Relaxed point defects in ScBiS3 (Pnma)

Each is one defect in a periodic cell, named by the atoms that it adds and removes. Nearby atoms may have rearranged, and its site needn't be the most stable one. Unless it was free, the lattice is the bulk crystal's, which may come from another functional.

One S vacancy (Bi12S35Sc12), relaxed in HSE06+D3(BJ):
59
Lattice="0 0 10.1152 10.4903 0 10.1152 0 11.4279 0" pbc="T T T"
S 2.426 4.737 2.961
S 2.426 8.595 2.961
Bi 1.858 2.6 4.584
Bi 1.858 10.733 4.584
Bi 1.917 6.666 4.795
S 4.179 0.952 5.508
S 4.109 4.767 5.655
S 4.109 8.565 5.655
S 0.474 0.952 6.493
S 0.466 4.79 6.554
S 0.466 8.543 6.554
Sc 5.297 2.864 6.796
Sc 5.334 6.666 6.782
Sc 5.297 10.468 6.796
S 2.813 2.851 8.047
S 2.813 10.482 8.047
S 2.863 6.666 8.069
Sc 0.045 6.666 8.326
Sc 0.133 2.865 8.375
Sc 0.133 10.468 8.375
S 5.676 0.952 8.601
S 5.674 4.735 8.663
S 5.674 8.597 8.663
S 9.349 0.952 9.473
S 9.38 4.716 9.567
S 9.38 8.617 9.567
Bi 3.338 0.952 9.831
Bi 3.317 4.768 9.862
Bi 3.317 8.565 9.862
Bi 7.14 2.903 10.349
Bi 7.14 10.43 10.349
Bi 7.156 6.666 10.403
S 1.104 6.666 10.665
S 1.148 2.781 10.779
S 1.148 10.552 10.779
S 4.794 6.666 11.568
S 4.782 2.794 11.654
S 4.782 10.539 11.654
Sc 10.263 0.952 11.835
Sc 10.438 4.757 11.891
Sc 10.438 8.576 11.891
S 7.704 0.952 12.14
S 7.627 4.761 12.179
S 7.627 8.572 12.179
Sc 5.469 0.952 13.401
Sc 5.125 4.762 13.43
Sc 5.125 8.57 13.43
S 9.974 2.844 13.676
S 10.055 6.666 13.689
S 9.974 10.489 13.676
S 6.43 2.922 14.618
S 6.369 6.666 14.564
S 6.43 10.411 14.618
Bi 8.568 0.952 15.502
Bi 8.607 4.773 15.482
Bi 8.607 8.56 15.482
S 8.106 2.87 17.268
S 8.039 6.666 17.273
S 8.106 10.463 17.268
